Hexagonal LuVN2 from first principles

LuVN2 was derived from LuNbN2 (P63/mmc; itself a constructed crystal) by replacing Nb by V.

How was it computed?
We optimised the atoms and lattice with plane-wave r2SCAN in VASP, keeping the symmetry. We then ran the hybrid HSE06 (VASP) on the result. For comparison we relaxed it with PBEsol (VASP) and the machine-learned potential PET-OMAD-S.

Computing times, on virtual CPUs of a shared Intel Xeon server
Method | k-points | One run
r2SCAN (VASP) | 15×15×4 | not given
PBEsol (VASP) | 15×15×4 | not given
SCAN+rVV10 (VASP) | 15×15×4 | not given
HSE06 (VASP) | 14×14×4 | not given
PET-OMAD-S | n/a | under 1 s on 1 CPU
PBEsol+DMFT (w2dynamics) | 20×20×6 | 8.7 min on 8 CPUs
One run is the wall time to compute the 8-atom cell from scratch, at fixed geometry with those k-points, plus any analysis of its bands, orbitals and charges, which differs between methods. HSE06 (VASP) takes its exact exchange from every second k-point along each axis. DMFT's k-points and times are for primitive cells, which can have fewer atoms, and one run covers its bands and all the iterations of its loop.

What does the calculation predict?
Band gap (eV): r2SCAN gives 0.05, HSE06 gives 0.44, PBEsol gives 0.00
Formation energy (eV/atom): r2SCAN gives −1.525, PBEsol gives −1.497, PET-OMAD-S gives −1.438
Volume per atom (Å³): r2SCAN gives 10.65, PBEsol gives 10.39, PET-OMAD-S gives 10.19
Bulk modulus (GPa): r2SCAN gives 248, PBEsol gives 256, PET-OMAD-S gives 245
Shear modulus (GPa): r2SCAN gives 170, PBEsol gives 173, PET-OMAD-S gives 182
Debye temperature from elasticity (K): r2SCAN gives 620, PBEsol gives 623, PET-OMAD-S gives 636

Dynamical mean-field theory (PBEsol+DMFT in w2dynamics; U = 5.8 eV and J = 0.64 eV on V d; a static U of 6 eV on N p; no 4f states) describes the paramagnet at 600 K. Such results depend on U and J, and some true Mott insulators stay metals. The paramagnet is a semimetal, or has a gap too narrow to survive at this temperature. It has no large unscreened d moment.

What is known of its stability?
At 0 K, PET-OMAD-S finds no imaginary vibration in a supercell of 32 atoms.

Where are the atoms?
The crystal is hexagonal (P63/mmc). Its primitive cell in extended XYZ format, in Å:
8
Lattice="3.057 0 0 -1.5285 2.6474 0 0 0 10.5303" pbc="T T T"
N 0 1.765 6.687
N 1.528 0.882 3.843
N 1.528 0.882 1.422
N 0 1.765 9.108
V 0 1.765 2.633
V 1.528 0.882 7.898
Lu 0 0 0
Lu 0 0 5.265

Lu has 6 N at 2.27 Å; V has 6 N at 2.14 Å.